Relaxed structures: Pn-3m Cu2O(111) on Pmc21 AlGaN2(010) [wurtzite (10-10)]

1 cell of Cu2O(111) on 2 of AlGaN2(010), with [10-1] along [10-1]; the film is strained by +4.8% and −2.0% in the plane and −2.5% along its normal. The learned potential PET-MAD placed the film on the substrate, for up to three pairs of terminations. DFT then relaxed up to 6 Å on each side of the interface, with the rest of the substrate held and the rest of the film rigid, and the same atoms of each slab alone.

The strained slab of Pn-3m Cu2O(111) alone (36 Cu and 18 O atoms), relaxed in r2SCAN+rVV10:
54
Lattice="3.1415 5.0877 0 -3.1415 5.0877 0 0 0 33.6" pbc="T T F"
O 0.385 1.486 6.759
Cu -2.794 4.859 7.318
Cu -1.185 2.154 7.373
Cu -1.291 7.431 7.392
Cu 1.136 4.729 7.675
O 0.379 8.153 7.766
O -0.05 5.079 9.122
Cu 0.157 8.348 9.611
Cu -0.048 3.343 9.711
Cu -1.61 5.846 9.691
Cu 1.465 5.894 9.845
O -0.034 1.576 10.219
O -0.051 8.495 11.448
Cu -0.046 1.654 12.032
Cu -1.618 4.196 12.03
Cu 1.522 4.197 12.031
Cu -0.045 6.741 12.031
O -0.048 4.991 12.585
O -0.047 1.708 13.867
Cu 1.524 2.501 14.418
Cu -0.046 5.046 14.42
Cu 3.097 5.045 14.419
Cu 1.522 7.589 14.419
O -0.048 8.383 14.973
O -0.047 5.1 16.254
Cu -0.045 3.349 16.806
Cu -1.62 5.893 16.807
Cu 1.524 5.892 16.806
Cu -0.046 8.437 16.807
O -0.048 1.599 17.36
O -0.047 8.492 18.642
Cu -0.046 1.654 19.195
Cu -1.618 4.196 19.194
Cu 1.522 4.197 19.195
Cu -0.045 6.741 19.194
O -0.048 4.991 19.748
O -0.047 1.708 21.03
Cu 1.524 2.501 21.581
Cu -0.046 5.046 21.583
Cu 3.097 5.045 21.582
Cu 1.522 7.589 21.582
O -0.048 8.383 22.136
O -0.031 5.133 23.388
Cu -1.675 5.891 23.765
Cu -0.055 3.37 23.895
Cu 1.522 5.96 23.944
Cu 0.184 8.541 23.966
O -0.04 1.633 24.47
O 0.376 8.733 25.808
Cu 1.116 1.971 25.954
Cu 1.843 4.363 26.188
Cu -1.192 4.534 26.225
Cu 0.358 6.934 26.253
O 0.378 5.217 26.821
